Relaxed structures from a DFT study of these cases:
- a Ga dangling bond (backed by three N) with added Cl near the interface of SiO2 on the polar faces of GaN
- a Ga dangling bond (backed by three N) near the interface of SiO2 on the polar faces of GaN

They can include metastable forms and reference structures, such as a clean host or a free molecule. Learned potentials proposed many of the starting structures, and made any amorphous part.

A periodic cell (ClGa79H5N75O73Si33), relaxed in r2SCAN:
266
Lattice="11.4786 0 0 -0.4415 11.4701 0 0.483 -0.349 25.1699" pbc="T T T"
N 2.266 8.866 0.441
N 8.433 7.224 0.495
N 4.562 11.126 0.599
N 9.345 4.203 0.701
N 6.216 4.902 0.746
N 3.19 5.754 0.719
N 0.085 6.498 0.718
N 5.381 8.026 0.685
N 0.976 3.49 0.849
N 10.677 9.582 0.824
N 7.689 10.362 0.823
N 1.853 0.477 0.85
N 10.278 1.208 0.905
N 7.159 1.942 0.894
N 4.075 2.745 0.967
Ga 10.219 7.754 1.25
Ga 4.041 9.362 1.217
Ga 3.688 0.902 1.34
Ga 7.98 5.457 1.263
Ga 1.845 7.079 1.268
Ga 7.168 8.561 1.319
Ga 0.992 10.108 1.325
Ga 6.728 0.126 1.375
Ga 8.938 2.451 1.431
Ga 2.728 4.018 1.441
Ga 11.086 4.758 1.363
Ga 4.963 6.221 1.377
Ga 0.529 1.724 1.496
Ga 5.846 3.206 1.527
Ga 9.416 10.905 1.485
N 10.209 7.796 3.241
N 4.052 9.335 3.221
N 6.713 0.139 3.336
N 3.645 0.914 3.324
N 11.105 4.746 3.32
N 8.015 5.521 3.256
N 4.945 6.277 3.319
N 1.858 7.065 3.251
N 7.148 8.555 3.275
N 0.984 10.088 3.284
N 0.545 1.701 3.415
N 8.907 2.461 3.382
N 5.829 3.216 3.44
N 2.729 4.002 3.373
N 9.373 10.864 3.409
Ga 0.078 6.546 3.903
Ga 8.465 7.285 3.938
Ga 5.374 8.068 3.93
Ga 2.31 8.831 3.934
Ga 10.699 9.561 3.941
Ga 1.878 0.401 3.953
Ga 10.245 1.192 4.007
Ga 7.147 1.919 4.006
Ga 4.046 2.701 4.003
Ga 0.961 3.498 3.994
Ga 9.33 4.264 3.958
Ga 6.273 5.021 3.99
Ga 3.175 5.794 3.959
Ga 7.59 10.334 3.968
Ga 4.505 11.099 3.955
N 1.863 0.406 5.903
N 10.238 1.187 5.948
N 7.123 1.933 5.942
N 0.96 3.487 5.925
N 9.32 4.27 5.908
N 6.255 5.029 5.942
N 3.182 5.79 5.911
N 0.08 6.546 5.877
N 8.459 7.303 5.903
N 5.381 8.066 5.91
N 2.309 8.837 5.899
N 10.701 9.58 5.895
N 7.581 10.341 5.925
N 4.503 11.108 5.922
N 4.039 2.718 5.955
Ga 0.549 1.689 6.537
Ga 8.889 2.473 6.523
Ga 11.101 4.753 6.519
Ga 1.851 7.052 6.527
Ga 10.224 7.814 6.538
Ga 0.978 10.106 6.547
Ga 9.361 10.847 6.525
Ga 6.708 0.15 6.576
Ga 3.616 0.917 6.555
Ga 5.818 3.238 6.568
Ga 2.714 4.017 6.561
Ga 8.008 5.538 6.597
Ga 4.933 6.293 6.6
Ga 7.141 8.567 6.584
Ga 4.07 9.333 6.577
N 8.865 2.472 8.445
N 6.713 0.16 8.537
N 3.617 0.93 8.506
N 0.557 1.678 8.48
N 5.81 3.254 8.52
N 2.689 4.036 8.506
N 11.092 4.727 8.455
N 1.851 7.053 8.475
N 10.214 7.83 8.497
N 0.986 10.124 8.511
N 9.369 10.845 8.467
N 7.987 5.546 8.562
N 4.924 6.293 8.585
N 7.141 8.574 8.56
N 4.077 9.337 8.556
Ga 10.218 1.204 8.991
Ga 0.066 6.518 9.026
Ga 4.018 2.751 9.085
Ga 0.937 3.463 9.144
Ga 9.321 4.233 9.108
Ga 2.281 8.826 9.119
Ga 10.709 9.608 9.145
Ga 1.871 0.429 9.196
Ga 7.126 1.968 9.153
Ga 3.147 5.79 9.218
Ga 8.47 7.314 9.223
Ga 5.399 8.058 9.243
Ga 7.623 10.365 9.173
Ga 4.501 11.15 9.153
Ga 6.23 5.008 9.263
N 10.183 1.234 10.868
N 0.05 6.493 10.921
N 3.965 2.797 10.974
N 9.298 4.21 11.02
N 7.091 1.974 11.112
N 0.889 3.41 11.108
N 2.289 8.818 11.076
N 10.769 9.623 11.133
N 7.691 10.391 11.124
N 4.492 11.163 11.145
N 1.906 0.451 11.208
N 3.106 5.814 11.211
N 8.491 7.321 11.226
N 6.192 4.994 11.281
N 5.407 8.086 11.272
Ga 11.058 4.73 11.618
Ga 1.72 7.07 11.647
Ga 10.32 7.805 11.65
Ga 4.032 9.373 11.565
Ga 9.492 10.97 11.625
Ga 6.754 0.18 11.74
Ga 0.41 1.593 11.656
Ga 8.889 2.446 11.687
Ga 3.703 1.069 11.758
Ga 5.693 3.145 11.761
Ga 2.635 3.978 11.815
Ga 8.026 5.472 11.786
Ga 7.213 8.649 11.914
Ga 1.059 10.126 11.907
Ga 4.874 6.288 11.981
O 11.075 0.36 13.119
O 4.868 2.038 13.231
H 2.602 3.846 13.332
O 9.077 2.023 13.449
O 11.069 5.056 13.384
O 6.723 -0.078 13.502
O 8.386 5.196 13.518
Cl 0.278 7.834 13.502
O 1.989 10.181 13.487
O 7.346 8.955 13.705
O 4.831 6.262 13.802
Si 9.956 0.923 14.231
Si 9.779 5.236 14.319
Si 7.162 10.404 14.416
O 8.652 11.073 14.638
O 3.126 8.013 14.657
Si 4.965 2.418 14.838
O 6.128 3.575 14.89
Si 2.566 9.536 14.856
Si 3.918 6.642 15.079
O 3.848 10.476 15.059
O 9.777 6.625 15.208
O 3.505 2.94 15.312
O 2.764 5.496 15.294
O 9.86 4.056 15.401
O 10.704 1.563 15.511
O 5.409 1.217 15.816
O 0.934 3.519 15.8
O 6.339 10.373 15.823
Si 2.47 4.028 15.931
O 7.465 5.759 16.006
Si 10.889 3.065 16.119
O 1.594 9.549 16.142
Si 4.909 11.088 16.088
Si 6.836 4.25 16.195
Si 8.677 6.823 16.37
O 4.763 6.825 16.492
O 8.383 8.425 16.585
O 7.843 3.182 16.871
O 10.614 9.855 16.86
O 5.618 4.474 17.248
Si 0.634 9.563 17.434
O 2.716 4.124 17.499
Si 9.139 9.566 17.479
O 4.345 10.764 17.562
O 10.373 3.087 17.672
O 8.242 10.903 17.734
Si 5.312 5.97 17.8
O 9.212 6.361 17.834
Si 8.81 3.103 18.179
O 0.67 8.141 18.244
O 1.11 10.753 18.45
O 6.672 6.437 18.607
Si 2.841 4.868 18.903
O 4.128 5.863 18.894
O 8.545 1.743 18.991
Si 8.19 5.945 19.029
O 9.471 9.074 18.996
Si 4.965 -0.25 19.104
Si 8.097 0.203 19.063
O 6.518 0.116 19.239
O 8.383 4.334 19.161
O 1.534 5.771 19.19
O 4.123 1.116 19.352
Si 1.049 7.264 19.569
O 3.036 3.649 19.926
Si 1.301 -0.154 19.962
O 4.082 9.968 20.053
O 1.716 1.399 20.173
Si 3.198 2.088 20.273
O 2.279 8.017 20.293
Si 9.561 10.019 20.323
O 10.79 11.064 20.316
O 8.625 6.643 20.417
O 8.252 10.948 20.388
O 11.266 7.047 20.587
Si 2.892 9.35 20.972
O 1.738 10.482 21.03
Si 9.827 7.317 21.271
O 9.664 8.916 21.48
O 3.924 2.195 21.709
O 5.332 0.041 22.33
O 3.234 8.939 22.512
Si 4.814 1.472 22.823
O 9.657 6.719 22.799
O 5.735 8.959 23.401
O 4.893 4.464 23.512
O 11.048 4.581 23.547
O 1.088 7.653 23.509
O 6.028 2.234 23.592
O 9.747 2.233 23.618
O 8.338 4.418 23.629
O 2.304 5.053 23.558
O 6.965 6.571 23.647
O 1.101 1.208 23.732
O 7.768 -0.241 23.792
O 4.266 6.909 23.797
O 8.339 8.643 23.779
Si 2.248 8.711 23.795
Ga 5.582 10.696 23.774
O 9.897 10.668 23.817
Ga 0.737 5.902 23.927
Si 8.524 7.056 23.912
O 1.59 10.207 23.872
O 3.685 1.013 23.966
Si 9.765 3.773 24.046
Ga 6.581 4.008 23.968
Ga 10.834 0.907 24.101
Si 3.754 5.387 24.09
Si 5.722 7.559 24.083
Si 8.429 10.174 24.219
Si 2.281 0.283 24.259
H 7.608 1.565 25.037
H 1.47 3.09 24.995
H 11.108 9.355 24.977
H 4.641 2.429 25.123

A periodic cell (ClGa79H5N75O73Si33, charge +1, net moment 1 μB), relaxed in r2SCAN:
266
Lattice="11.4786 0 0 -0.4415 11.4701 0 0.483 -0.349 25.1699" pbc="T T T"
N 2.283 8.876 0.442
N 8.443 7.233 0.51
N 4.578 11.138 0.599
N 9.361 4.213 0.704
N 6.23 4.912 0.747
N 3.204 5.764 0.721
N 0.099 6.51 0.719
N 5.394 8.039 0.689
N 1.871 0.489 0.85
N 10.693 9.592 0.828
N 7.705 10.376 0.835
N 10.296 1.217 0.906
N 7.177 1.954 0.894
N 0.992 3.501 0.85
N 4.091 2.755 0.965
Ga 10.235 7.765 1.249
Ga 4.055 9.376 1.214
Ga 3.705 0.913 1.336
Ga 7.994 5.463 1.263
Ga 1.861 7.09 1.263
Ga 7.18 8.575 1.321
Ga 1.011 10.12 1.319
Ga 6.742 0.139 1.371
Ga 8.957 2.46 1.428
Ga 2.745 4.028 1.437
Ga 11.102 4.769 1.359
Ga 4.979 6.232 1.372
Ga 0.547 1.735 1.492
Ga 5.862 3.217 1.522
Ga 9.435 10.917 1.486
N 10.231 7.809 3.246
N 4.072 9.348 3.224
N 6.732 0.152 3.338
N 3.664 0.925 3.326
N 11.127 4.758 3.323
N 8.037 5.531 3.259
N 4.964 6.289 3.319
N 1.877 7.078 3.253
N 7.168 8.568 3.28
N 1.004 10.101 3.285
N 0.566 1.713 3.416
N 8.93 2.472 3.384
N 5.849 3.226 3.439
N 2.749 4.013 3.374
N 9.396 10.877 3.414
Ga 1.898 0.413 3.948
Ga 3.194 5.807 3.95
Ga 0.1 6.557 3.898
Ga 8.486 7.295 3.931
Ga 5.393 8.081 3.92
Ga 2.33 8.845 3.927
Ga 10.722 9.574 3.937
Ga 4.526 11.113 3.95
Ga 10.268 1.205 4.005
Ga 7.17 1.931 3.999
Ga 4.066 2.713 3.995
Ga 0.981 3.509 3.989
Ga 9.352 4.274 3.953
Ga 6.295 5.032 3.978
Ga 7.612 10.348 3.96
N 1.884 0.419 5.907
N 7.152 1.948 5.941
N 0.982 3.498 5.928
N 9.348 4.281 5.911
N 6.282 5.04 5.936
N 3.205 5.803 5.909
N 0.107 6.558 5.884
N 8.486 7.314 5.904
N 5.405 8.08 5.906
N 2.333 8.853 5.903
N 10.728 9.594 5.901
N 7.609 10.356 5.922
N 4.527 11.122 5.925
N 10.265 1.201 5.955
N 4.063 2.731 5.953
Ga 3.639 0.931 6.545
Ga 0.575 1.703 6.537
Ga 8.916 2.485 6.518
Ga 2.737 4.029 6.548
Ga 11.127 4.764 6.513
Ga 1.879 7.068 6.518
Ga 10.25 7.826 6.526
Ga 1.004 10.121 6.543
Ga 9.387 10.861 6.518
Ga 6.735 0.164 6.562
Ga 5.844 3.25 6.552
Ga 8.034 5.546 6.583
Ga 4.961 6.304 6.577
Ga 7.167 8.582 6.564
Ga 4.096 9.346 6.566
N 8.897 2.486 8.449
N 6.745 0.174 8.529
N 3.639 0.945 8.506
N 0.589 1.694 8.496
N 5.838 3.266 8.509
N 2.712 4.05 8.5
N 11.122 4.742 8.463
N 1.886 7.074 8.48
N 10.244 7.843 8.499
N 7.173 8.59 8.544
N 1.015 10.142 8.527
N 9.401 10.86 8.471
N 8.017 5.551 8.559
N 4.958 6.302 8.565
N 4.107 9.349 8.559
Ga 10.248 1.218 8.992
Ga 0.101 6.534 9.002
Ga 7.153 1.981 9.136
Ga 4.047 2.769 9.064
Ga 0.967 3.48 9.145
Ga 9.352 4.244 9.106
Ga 2.315 8.847 9.114
Ga 10.733 9.623 9.132
Ga 4.532 11.17 9.126
Ga 1.902 0.446 9.197
Ga 6.256 5.018 9.243
Ga 3.188 5.799 9.191
Ga 8.49 7.324 9.189
Ga 5.439 8.06 9.211
Ga 7.652 10.378 9.16
N 10.217 1.241 10.873
N 0.099 6.52 10.913
N 3.993 2.822 10.953
N 9.338 4.225 11.035
N 7.118 1.989 11.098
N 0.912 3.434 11.135
N 2.337 8.852 11.107
N 7.723 10.402 11.115
N 4.519 11.185 11.12
N 3.158 5.822 11.182
N 8.515 7.328 11.203
N 5.458 8.08 11.244
N 10.8 9.62 11.152
N 1.942 0.468 11.268
N 6.221 5.007 11.269
Ga 4.117 9.38 11.493
Ga 11.09 4.767 11.603
Ga 1.797 7.074 11.604
Ga 10.331 7.811 11.557
Ga 9.509 10.979 11.645
Ga 6.785 0.195 11.718
Ga 3.757 1.106 11.747
Ga 0.428 1.61 11.666
Ga 8.911 2.45 11.683
Ga 5.724 3.165 11.741
Ga 2.68 3.999 11.807
Ga 8.045 5.486 11.762
Ga 7.246 8.662 11.899
Ga 1.075 10.143 11.883
Ga 4.912 6.298 11.979
O 10.999 0.314 13.145
O 4.874 2.058 13.207
H 2.649 3.903 13.326
O 9.032 2.011 13.445
O 11.062 5.284 13.376
O 6.66 -0.119 13.463
O 8.381 5.246 13.505
Cl 0.46 7.593 13.585
O 7.359 8.949 13.691
O 1.53 9.878 13.66
O 4.826 6.286 13.799
Si 9.887 0.906 14.252
Si 9.738 5.318 14.342
Si 7.086 10.381 14.411
O 3.186 8.046 14.743
O 8.54 11.101 14.707
Si 4.952 2.435 14.817
O 6.109 3.592 14.88
Si 2.456 9.478 14.953
O 3.606 10.612 14.952
Si 3.938 6.636 15.104
O 9.751 6.673 15.25
O 3.492 2.949 15.292
O 9.902 4.055 15.299
O 2.762 5.505 15.287
O 10.676 1.56 15.5
O 6.146 10.283 15.742
O 5.387 1.21 15.765
O 0.931 3.515 15.757
Si 2.462 4.035 15.923
O 7.453 5.754 15.998
Si 4.761 11.088 16.006
Si 10.887 3.063 16.089
Si 6.82 4.247 16.193
O 1.593 9.464 16.292
Si 8.625 6.842 16.404
O 4.775 6.782 16.517
O 8.303 8.432 16.596
O 7.862 3.187 16.819
O 10.566 9.824 16.847
O 5.621 4.44 17.27
O 2.686 4.126 17.491
Si 0.55 9.54 17.515
Si 9.082 9.574 17.472
O 4.201 10.768 17.483
O 10.36 3.117 17.632
O 8.168 10.9 17.683
Si 5.294 5.929 17.837
O 9.177 6.372 17.852
Si 8.798 3.095 18.151
O 0.568 8.129 18.322
O 0.99 10.76 18.501
O 6.65 6.408 18.635
O 8.514 1.727 18.938
Si 2.794 4.85 18.913
O 4.1 5.82 18.914
Si 4.871 -0.244 19.028
Si 8.017 0.199 19.01
O 9.42 9.102 18.991
O 6.43 0.125 19.121
O 8.367 4.313 19.142
Si 8.171 5.925 19.052
O 1.49 5.759 19.191
O 4.035 1.12 19.297
Si 1.014 7.244 19.614
O 2.95 3.624 19.926
Si 1.216 -0.167 20.027
O 4.005 9.989 20.005
O 1.669 1.37 20.253
Si 3.149 2.07 20.28
O 2.277 7.984 20.292
Si 9.472 10.03 20.333
O 8.146 10.941 20.345
O 8.616 6.606 20.44
O 10.699 11.079 20.387
O 11.253 7.04 20.653
Si 2.858 9.339 20.96
O 1.658 10.421 21.048
Si 9.797 7.313 21.297
O 9.575 8.908 21.472
O 3.946 2.188 21.676
O 5.343 0.043 22.321
O 3.241 8.942 22.493
Si 4.828 1.478 22.807
O 9.655 6.728 22.826
O 5.737 8.968 23.401
O 4.903 4.474 23.513
O 11.06 4.59 23.547
O 1.101 7.664 23.513
O 6.04 2.244 23.577
O 9.758 2.239 23.625
O 8.35 4.425 23.635
O 2.314 5.059 23.562
O 1.113 1.213 23.731
O 6.968 6.576 23.658
O 7.78 -0.232 23.799
O 4.27 6.921 23.801
O 8.333 8.65 23.805
Si 2.268 8.718 23.79
Ga 5.595 10.707 23.768
O 9.908 10.67 23.82
Ga 0.747 5.912 23.923
Si 8.523 7.063 23.934
O 1.616 10.216 23.877
O 3.697 1.032 23.955
Si 9.778 3.78 24.046
Ga 6.591 4.015 23.962
Ga 10.847 0.911 24.097
Si 3.764 5.397 24.09
Si 5.727 7.57 24.085
Si 8.44 10.183 24.23
Si 2.299 0.294 24.256
H 7.629 1.576 25.037
H 1.486 3.103 24.996
H 11.123 9.364 24.98
H 4.655 2.437 25.119

A periodic cell (ClGa79H5N75O73Si33, charge +1, net moment 1 μB), relaxed in r2SCAN:
266
Lattice="11.4786 0 0 -0.4415 11.4701 0 0.483 -0.349 25.1699" pbc="T T T"
N 2.279 8.857 0.44
N 8.439 7.212 0.512
N 4.573 11.118 0.602
N 9.357 4.192 0.703
N 6.227 4.891 0.748
N 3.2 5.743 0.718
N 0.095 6.49 0.716
N 5.39 8.018 0.686
N 10.687 9.57 0.828
N 7.7 10.359 0.841
N 1.863 0.467 0.851
N 10.291 1.197 0.908
N 7.173 1.933 0.898
N 0.986 3.478 0.85
N 4.085 2.734 0.969
Ga 4.05 9.354 1.213
Ga 3.696 0.891 1.338
Ga 7.991 5.442 1.264
Ga 1.857 7.07 1.261
Ga 10.23 7.743 1.25
Ga 7.176 8.555 1.321
Ga 1.005 10.097 1.318
Ga 6.736 0.119 1.377
Ga 8.952 2.439 1.431
Ga 2.738 4.007 1.435
Ga 11.098 4.749 1.358
Ga 4.974 6.211 1.37
Ga 0.541 1.713 1.496
Ga 5.856 3.195 1.522
Ga 9.431 10.897 1.488
N 10.224 7.783 3.246
N 4.063 9.324 3.221
N 6.724 0.128 3.342
N 3.653 0.899 3.328
N 11.119 4.732 3.322
N 8.03 5.504 3.259
N 4.957 6.264 3.316
N 1.87 7.054 3.252
N 7.161 8.544 3.279
N 0.995 10.077 3.284
N 0.557 1.687 3.421
N 8.923 2.445 3.388
N 5.84 3.2 3.439
N 2.739 3.987 3.372
N 9.39 10.852 3.416
Ga 3.187 5.779 3.945
Ga 0.092 6.531 3.898
Ga 8.478 7.27 3.929
Ga 5.385 8.057 3.916
Ga 2.321 8.822 3.925
Ga 10.714 9.548 3.938
Ga 1.888 0.386 3.954
Ga 10.26 1.178 4.012
Ga 7.161 1.906 4.001
Ga 4.056 2.686 3.995
Ga 0.973 3.483 3.991
Ga 9.346 4.248 3.954
Ga 6.286 5.005 3.975
Ga 7.606 10.323 3.961
Ga 4.516 11.087 3.951
N 1.87 0.388 5.915
N 7.141 1.919 5.943
N 0.97 3.468 5.93
N 9.339 4.25 5.912
N 6.27 5.008 5.93
N 3.197 5.769 5.902
N 0.097 6.528 5.885
N 8.473 7.284 5.901
N 5.393 8.054 5.899
N 2.321 8.829 5.899
N 10.717 9.564 5.9
N 7.602 10.329 5.924
N 4.515 11.094 5.925
N 10.256 1.169 5.964
N 4.048 2.699 5.953
Ga 3.625 0.899 6.55
Ga 0.565 1.675 6.548
Ga 8.906 2.454 6.521
Ga 5.828 3.219 6.55
Ga 2.725 3.998 6.549
Ga 11.116 4.733 6.516
Ga 1.876 7.041 6.504
Ga 10.237 7.799 6.523
Ga 9.38 10.828 6.528
Ga 6.723 0.134 6.562
Ga 8.02 5.514 6.575
Ga 4.952 6.277 6.568
Ga 7.154 8.554 6.558
Ga 4.083 9.318 6.565
Ga 0.988 10.089 6.554
N 6.731 0.14 8.528
N 3.619 0.907 8.511
N 0.575 1.667 8.511
N 8.885 2.451 8.453
N 5.815 3.228 8.507
N 2.695 4.013 8.503
N 11.108 4.712 8.472
N 7.996 5.512 8.548
N 4.952 6.275 8.549
N 1.892 7.045 8.454
N 10.225 7.808 8.496
N 7.157 8.562 8.534
N 0.991 10.101 8.542
N 9.397 10.819 8.485
N 4.094 9.319 8.556
Ga 10.236 1.179 8.999
Ga 0.11 6.516 8.969
Ga 7.134 1.947 9.131
Ga 4.025 2.728 9.07
Ga 9.329 4.214 9.098
Ga 2.304 8.811 9.12
Ga 4.517 11.136 9.129
Ga 1.882 0.407 9.213
Ga 0.952 3.451 9.161
Ga 6.232 4.982 9.231
Ga 3.187 5.766 9.175
Ga 8.462 7.286 9.172
Ga 5.425 8.033 9.207
Ga 10.719 9.571 9.166
Ga 7.64 10.345 9.16
N 10.201 1.193 10.88
N 0.141 6.515 10.864
N 3.961 2.77 10.963
N 9.304 4.198 11.038
N 7.097 1.956 11.089
N 3.18 5.773 11.145
N 2.327 8.806 11.102
N 7.71 10.368 11.113
N 4.503 11.15 11.126
N 0.879 3.421 11.188
N 8.463 7.274 11.173
N 5.448 8.057 11.24
N 10.773 9.525 11.228
N 1.908 0.42 11.266
N 6.183 4.96 11.251
Ga 11.057 4.783 11.542
Ga 10.283 7.679 11.546
Ga 4.095 9.347 11.502
Ga 1.832 7.019 11.61
Ga 6.771 0.161 11.713
Ga 3.722 1.053 11.748
Ga 0.405 1.568 11.696
Ga 8.891 2.41 11.667
Ga 5.697 3.12 11.741
Ga 7.987 5.446 11.749
Ga 9.5 10.927 11.663
Ga 2.68 3.979 11.815
Ga 7.233 8.633 11.898
Ga 1.068 10.081 11.928
Ga 4.905 6.274 11.968
O 10.573 5.849 13.057
O 10.995 0.338 13.157
O 4.88 2.048 13.222
H 2.671 3.938 13.341
O 8.999 2.022 13.438
O 6.677 -0.137 13.462
O 8.168 5.255 13.54
O 1.609 9.895 13.642
O 7.411 8.95 13.686
O 4.849 6.357 13.794
Cl 1.048 6.951 13.763
Si 9.877 0.941 14.249
Si 9.55 5.49 14.305
Si 7.114 10.377 14.412
O 8.555 11.126 14.721
Si 4.979 2.42 14.831
O 3.208 8.07 14.836
O 6.086 3.626 14.892
Si 2.457 9.529 14.951
O 3.643 10.627 15.011
O 10.067 4.199 15.074
Si 4.02 6.674 15.144
O 9.638 6.806 15.242
O 3.519 2.895 15.345
O 2.936 5.479 15.403
O 10.662 1.663 15.464
O 0.989 3.575 15.69
O 6.185 10.27 15.747
O 5.472 1.212 15.773
Si 10.925 3.182 15.987
Si 2.529 4.015 15.97
O 7.436 5.803 16.025
Si 4.815 11.092 16.033
Si 6.806 4.288 16.192
O 1.572 9.522 16.285
Si 8.564 6.934 16.446
O 4.878 6.856 16.537
O 8.24 8.512 16.658
O 7.91 3.26 16.761
O 10.546 9.861 16.863
O 5.63 4.469 17.294
O 10.384 3.292 17.522
Si 0.542 9.578 17.513
Si 9.068 9.64 17.506
O 4.291 10.803 17.529
O 2.642 4.065 17.555
O 8.163 10.969 17.705
Si 5.315 5.966 17.858
O 9.171 6.45 17.863
Si 8.847 3.178 18.095
O 0.565 8.156 18.309
O 0.98 10.787 18.515
O 6.657 6.436 18.679
O 8.607 1.804 18.886
Si 2.788 4.867 18.935
O 4.083 5.852 18.887
Si 8.056 0.295 19.03
O 9.417 9.17 19.022
Si 4.924 -0.183 19.067
O 8.397 4.362 19.116
Si 8.188 5.971 19.07
O 6.468 0.256 19.182
O 1.496 5.797 19.21
O 4.045 1.16 19.312
Si 1.027 7.293 19.61
Si 1.241 -0.127 20.04
O 2.981 3.678 19.988
O 4.067 10.034 20.031
O 1.674 1.421 20.243
Si 3.159 2.107 20.299
O 2.293 8.053 20.262
Si 9.487 10.087 20.369
O 8.192 11.046 20.368
O 10.739 11.102 20.446
O 8.638 6.637 20.458
O 11.269 7.11 20.662
Si 2.896 9.384 20.961
O 1.722 10.493 21.054
Si 9.813 7.357 21.315
O 9.558 8.948 21.495
O 3.947 2.189 21.702
O 5.348 0.036 22.33
O 3.247 8.945 22.492
Si 4.828 1.466 22.823
O 9.672 6.744 22.834
O 5.734 8.952 23.398
O 4.907 4.464 23.508
O 11.056 4.576 23.545
O 1.113 7.642 23.501
O 6.038 2.23 23.596
O 9.755 2.224 23.622
O 8.351 4.417 23.633
O 2.313 5.037 23.56
O 1.109 1.194 23.73
O 6.968 6.559 23.653
O 7.776 -0.248 23.804
O 4.266 6.906 23.798
O 8.321 8.633 23.817
Si 2.271 8.703 23.784
Ga 5.591 10.688 23.774
O 9.903 10.653 23.826
Ga 0.747 5.894 23.921
Si 8.523 7.047 23.937
O 1.606 10.195 23.877
O 3.694 1.007 23.963
Si 9.776 3.764 24.045
Ga 6.592 4.003 23.966
Ga 10.843 0.895 24.099
Si 3.763 5.379 24.087
Si 5.726 7.553 24.082
Si 8.435 10.167 24.237
Si 2.292 0.273 24.257
H 7.623 1.555 25.041
H 1.479 3.077 24.996
H 11.117 9.344 24.981
H 4.651 2.415 25.123
